Relaxed structures: In0.3125Ga0.6875As/GaAs0.75Sb0.25 on In0.375Al0.625As(001)

Each layer is strained to the substrate's lattice, and an alloy is one quasirandom cell.

A superlattice of the two layers (As42Ga39In9Sb6), relaxed in r2SCAN:
96
Lattice="8.235 0 0 0 8.235 0 0 0 34.4154" pbc="T T T"
In 0.021 4.127 0.68
In 0.06 8.223 0.719
In 4.062 0.083 0.827
Ga 4.091 4.05 0.78
As 6.105 4.177 2.169
As 2.122 4.089 2.279
As 6.207 8.156 2.26
As 2.029 0.018 2.425
Ga 6.161 6.15 3.631
In 6.193 2.072 3.71
Ga 2.071 6.142 3.695
Ga 2.053 2.084 3.752
As 8.208 6.149 5.04
As 4.144 6.164 5.054
As 0.087 2.069 5.206
As 4.04 2.057 5.18
Ga 4.125 4.147 6.478
Ga 8.229 4.156 6.494
Ga 4.121 8.191 6.476
Ga 8.232 8.183 6.49
As 2.064 4.219 7.81
As 2.075 8.125 7.832
As 6.172 4.117 7.869
As 6.158 8.229 7.891
In 2.079 2.07 9.283
Ga 6.156 2.077 9.279
Ga 2.078 6.157 9.267
Ga 6.16 6.155 9.266
As 0.011 6.168 10.583
As 8.133 2.058 10.702
As 4.109 6.085 10.666
As 4.217 2.158 10.789
In 0.01 4.155 12.23
Ga 4.121 4.167 12.215
In 4.132 8.196 12.202
In 8.229 8.189 12.215
As 2.165 4.123 13.736
As 6.08 4.245 13.684
As 6.174 8.115 13.785
As 2.071 8.234 13.783
Ga 2.101 2.054 15.132
In 6.148 2.089 15.148
Ga 2.082 6.183 15.141
Ga 6.155 6.153 15.209
As 0.025 6.169 16.534
As 4.018 2.047 16.649
As 0.111 2.063 16.55
As 4.095 6.188 16.586
Ga 0.024 0.011 17.931
Ga 0.106 4.107 17.893
Ga 4.011 4.133 17.953
Ga 4.102 8.22 18.015
As 2.032 0 19.36
As 6.21 0.023 19.363
As 2.033 4.116 19.378
Sb 6.201 4.107 19.376
Ga 1.977 6.183 20.706
Ga 2.048 2.049 20.758
Ga 6.291 6.278 20.81
Ga 6.187 1.972 20.882
As 0.049 2.04 22.211
As 4.069 2.035 22.201
As 0.06 6.194 22.219
Sb 4.09 6.192 22.21
Ga 0.107 0.005 23.609
Ga 0.089 4.111 23.587
Ga 4.005 0.091 23.682
Ga 4.021 4.019 23.655
As 2.039 0.016 25.104
Sb 6.188 0.016 25.104
As 2.039 4.101 25.098
Sb 6.188 4.101 25.107
Ga 2.038 2.043 26.497
Ga 2.054 6.193 26.479
Ga 6.189 2.057 26.682
Ga 6.174 6.179 26.661
As 4.064 2.046 27.939
As 4.063 6.194 27.944
As 0.049 2.041 27.955
As 0.049 6.202 27.957
Ga 0.107 4.106 29.268
Ga 4.003 4.118 29.281
Ga 0.026 0.023 29.377
Ga 4.085 0.007 29.357
As 6.164 0.028 30.742
As 2.045 4.099 30.737
Sb 6.181 4.116 30.713
As 2.065 0.026 30.771
Ga 1.999 6.169 32.068
Ga 6.149 1.997 32.239
Ga 2.07 2.074 32.181
Ga 6.24 6.27 32.167
As 0.011 2.039 33.537
As 0.038 6.197 33.505
As 4.093 2.134 33.643
Sb 4.08 6.118 33.622
